Relaxed point defects in Mo12Al3Si (Pmmm)

Each is one defect in a periodic cell, named by the atoms that it adds and removes. Nearby atoms may have rearranged, and its site needn't be the most stable one. Unless it was free, the lattice is the bulk crystal's, which may come from another functional.

One interstitial H atom (Al3HMo12Si), relaxed in r2SCAN with the lattice free:
17
Lattice="4.949 -0.0001 -0.0003 -4.9489 -4.9495 0.0025 -9.8974 0.0046 -9.9018" pbc="T T T"
Mo -6.195 -0.022 -9.895
H -8.495 -3.558 -8.802
Mo -9.946 -2.464 -8.651
Mo -7.427 -1.252 -7.369
Al -4.967 -0.024 -7.392
Mo -7.416 -3.718 -7.337
Mo -4.965 -2.49 -6.151
Si -2.489 -2.484 -4.923
Mo -3.718 -0.014 -4.927
Mo -1.256 -0.015 -4.931
Mo -4.961 -2.49 -3.708
Mo -2.488 -3.719 -2.493
Mo -2.489 -1.256 -2.491
Al -0.017 -0.013 -2.469
Mo -0.015 -2.485 -1.237
Al -2.458 -2.47 -0.028
Mo 1.233 -0.051 -0.017
